Relaxed structures: GaSb/In0.25Al0.75As on AlAs0.55Sb0.45(001)

Each layer is strained to the substrate's lattice, and an alloy is one quasirandom cell.

Bulk In0.25Al0.75As, strained in its (001) plane (12 Al, 16 As and 4 In atoms), relaxed in r2SCAN+rVV10:
32
Lattice="8.3297 0 0 0 8.3297 0 0 0 11.2734" pbc="T T T"
Al 4.21 4.18 0.679
Al 8.282 4.183 0.677
Al 4.216 8.313 0.681
In 8.276 8.309 0.678
As 2.08 4.165 1.938
As 2.18 0.001 2.023
As 6.245 4.178 2.136
As 6.146 8.322 2.223
In 2.097 6.227 3.549
Al 6.232 6.234 3.548
In 2.096 2.104 3.551
Al 6.231 2.099 3.557
As 4.261 2.091 5.045
As 8.233 2.083 5.019
As 4.275 6.238 5.021
As 8.221 6.248 4.995
Al 4.206 4.178 6.367
Al 8.281 4.179 6.362
Al 4.21 8.315 6.373
Al 8.285 8.315 6.367
As 2.089 4.262 7.638
As 2.082 8.233 7.665
As 6.249 0 7.798
As 6.233 4.165 7.772
In 2.105 2.096 9.132
Al 6.232 2.098 9.141
Al 2.101 6.231 9.125
Al 6.235 6.232 9.139
As 8.225 2.18 10.544
As 8.323 6.148 10.457
As 4.18 6.246 10.542
As 4.278 2.082 10.629

A superlattice of the two layers (17 Al, 24 As, 24 Ga, 7 In and 24 Sb atoms), relaxed in r2SCAN:
96
Lattice="8.3297 0 0 0 8.3297 0 0 0 35.8366" pbc="T T T"
Ga 4.202 0.004 0.823
Ga 8.288 0.004 0.808
Ga 8.287 4.162 0.816
Ga 4.204 4.162 0.863
Sb 2.077 0.004 2.347
Sb 6.25 0.002 2.433
Sb 2.069 4.161 2.362
Sb 6.258 4.163 2.451
Ga 2.078 2.079 3.937
Ga 2.078 6.251 3.93
Ga 6.251 2.078 3.999
Ga 6.251 6.252 3.995
Sb 0.015 2.08 5.541
Sb 4.149 2.082 5.535
Sb 4.148 6.249 5.532
Sb 0.016 6.25 5.537
Ga 0.007 -0.001 7.108
Ga 4.157 -0.001 7.107
Ga 0.007 4.166 7.107
Ga 4.157 4.166 7.106
Sb 2.08 0 8.682
Sb 6.249 0 8.671
Sb 2.082 4.165 8.685
Sb 6.248 4.165 8.674
Ga 6.251 2.08 10.248
Ga 6.251 6.25 10.248
Ga 2.079 2.08 10.25
Ga 2.079 6.25 10.25
Sb 0.003 2.081 11.83
Sb 4.163 2.072 11.812
Sb 0.003 6.249 11.829
Sb 4.163 6.258 11.812
Ga 0.009 0 13.409
Ga 4.159 -0.001 13.401
Ga 0.009 4.166 13.404
Ga 4.158 4.165 13.358
Sb 6.225 4.166 14.928
Sb 6.245 -0.001 14.963
Sb 2.108 4.167 14.962
Sb 2.088 8.328 14.995
Ga 6.224 2.098 16.507
Ga 6.225 6.233 16.511
Ga 2.112 2.096 16.554
Ga 2.113 6.234 16.561
Sb 8.311 2.175 18.047
Sb 4.193 2.081 18.141
Sb 8.309 6.155 18.056
Sb 4.195 6.25 18.15
In 8.278 0.004 19.723
Al 4.204 4.161 19.749
Al 4.211 0.005 19.759
Al 8.286 4.16 19.752
As 2.079 4.162 21.014
As 2.171 0.003 21.094
As 6.244 4.154 21.199
As 6.156 0.011 21.281
In 2.094 2.1 22.626
Al 6.232 2.095 22.636
In 2.095 6.229 22.618
Al 6.233 6.235 22.593
As 8.215 6.247 24.05
As 4.261 2.091 24.112
As 8.233 2.083 24.089
As 4.281 6.236 24.073
Al 4.208 4.181 25.422
Al 8.28 4.181 25.418
Al 4.211 8.311 25.426
Al 8.283 8.312 25.422
As 2.089 4.263 26.688
As 2.082 8.232 26.711
As 6.234 4.166 26.822
As 6.248 8.328 26.845
In 2.104 2.095 28.179
Al 6.233 2.096 28.182
Al 2.099 6.233 28.167
Al 6.234 6.233 28.18
As 8.321 6.151 29.492
As 8.222 2.177 29.585
As 4.18 6.247 29.574
As 4.281 2.08 29.667
Al 4.211 4.184 30.978
Al 8.279 4.187 30.979
Al 4.217 8.309 30.985
In 8.272 8.305 30.993
As 2.08 4.168 32.223
As 2.184 8.328 32.323
As 6.243 4.187 32.435
As 6.139 8.313 32.534
In 2.1 2.111 33.834
Al 6.226 2.105 33.834
In 2.101 6.22 33.841
Al 6.226 6.228 33.867
As 4.265 2.105 35.318
As 8.228 2.087 35.273
As 4.259 6.226 35.334
As 8.235 6.245 35.289
